Relaxed structures: amorphous Ti53La47 oxide

A learned potential made each cell by melting and quenching, and DFT then relaxed it at 0 K.

A cell of the glass, with its volume free (La16O62Ti19), relaxed in r2SCAN+rVV10:
97
Lattice="10.9611 0 0 0 10.9611 0 0 0 10.9611" pbc="T T T"
O 3.553 3.65 0.022
O 9.017 5.231 0.022
O 6.514 4.207 0.082
O 0.101 6.98 0.227
O 9.983 10.872 0.541
Ti 8.199 3.726 0.795
La 0.23 2.097 0.86
O 2.555 1.017 1.019
La 7.972 7.389 1.094
Ti 1.972 8.254 1.199
O 7.078 0.472 1.311
O 5.666 7.425 1.501
Ti 3.446 3.313 1.838
O 3.475 9.175 1.822
O 4.898 1.985 1.868
O 9.66 3.449 2.023
La 0.16 5.342 1.992
O 1.653 3.599 2.159
O 4.147 4.845 2.333
O 0.788 9.514 2.254
Ti 10.073 10.331 2.288
O 1.758 7.023 2.543
Ti 6.468 1.551 2.649
O 7.261 3.221 2.558
O 9.327 8.717 2.594
Ti 5.081 8.503 2.864
O 0.139 0.895 3.015
O 8.705 5.649 3.168
La 2.559 10.935 3.187
O 8.713 0.454 3.553
O 6.793 8.553 3.61
Ti 8.618 3.906 3.717
O 4.415 7.316 4.049
O 3.192 2.693 4.105
La 10.906 7.886 4.221
O 4.52 9.902 4.185
La 2.934 5.452 4.332
O 6.172 1.26 4.394
O 0.534 5.628 4.444
Ti 10.021 1.081 4.646
O 9.996 3.005 4.677
O 1.925 9.176 4.76
La 6.888 6.502 4.998
O 7.638 4.205 5.243
O 10.311 10.174 5.222
La 7.129 10.224 5.349
O 1.131 0.952 5.449
Ti 3.904 8.619 5.52
Ti 2.287 2.372 5.603
O 4.874 4.967 5.648
O 9.201 6.94 5.817
La 5.759 2.825 6.102
Ti 0.995 10.054 6.176
O 8.661 1.186 6.273
O 5.519 8.495 6.287
O 1.726 3.876 6.421
La 10.502 4.857 6.378
O 3.189 6.988 6.377
O 0.351 8.276 6.678
O 3.542 1.85 6.784
O 3.072 9.88 6.77
O 5.639 0.192 7.123
Ti 4.631 5.976 7.348
O 6.47 6.241 7.31
O 8.128 8.976 7.313
Ti 9.575 7.932 7.428
Ti 4.013 0.206 7.759
Ti 8.627 1.824 7.975
O 9.649 3.279 8.002
O 0.929 10.494 7.973
O 6.972 2.707 8.164
O 4.47 4.499 8.414
O 9.539 6.247 8.377
O 1.187 5.788 8.605
La 2.205 8.088 8.646
O 4.37 7.199 8.752
La 6.24 8.771 8.833
La 2.237 3.534 8.937
La 7.588 5.001 8.894
O 9.3 0.412 9.073
O 10.367 8.703 9.064
O 3.647 1.489 9.263
O 3.841 10.014 9.284
Ti 10.849 10.355 9.494
O 6.651 0.245 9.583
O 1.093 1.249 9.805
Ti 10.798 5.797 9.871
O 6.769 6.822 10.064
Ti 2.557 0.264 10.346
La 5.596 2.169 10.341
O 0.502 4.22 10.589
O 1.459 9.675 10.553
Ti 8.034 0.031 10.69
O 8.428 2.321 10.727
O 7.916 9.223 10.671
La 4.655 5.934 10.949
O 2.733 7.258 10.869
